Relaxed crystal structures

GdTe2 (Pbcm), relaxed in r2SCAN:
{"group": "Pbcm", "cell": {"a": 7.769, "b": 8.316, "c": 5.99}, "sites": [["Gd", "4d", 0.2501, 0.0595, 0.25], ["Te", "4d", 0.3928, 0.4018, 0.25], ["Te", "4c", 0.9273, 0.25, 0]]}

GdTe3 (Cmcm), relaxed in r2SCAN:
{"group": "Cmcm", "cell": {"a": 4.325, "b": 26.44, "c": 4.376}, "sites": [["Gd", "4c", 0, 0.1714, 0.25], ["Te", "4c", 0, 0.2939, 0.25], ["Te", "4c", 0, 0.5754, 0.25], ["Te", "4c", 0, 0.9246, 0.25]]}

GdTe2 (Immm), relaxed in r2SCAN:
{"group": "Immm", "cell": {"a": 4.31, "b": 6.027, "c": 14.61}, "sites": [["Gd", "4i", 0, 0, 0.14], ["Te", "4j", 0.5, 0, 0.2895], ["Te", "4h", 0, 0.253, 0.5]]}

GdTe2 (Cmcm), relaxed in r2SCAN:
{"group": "Cmcm", "cell": {"a": 4.366, "b": 14.48, "c": 6.008}, "sites": [["Gd", "4c", 0, 0.1371, 0.25], ["Te", "4c", 0, 0.786, 0.25], ["Te", "4b", 0, 0.5, 0]]}
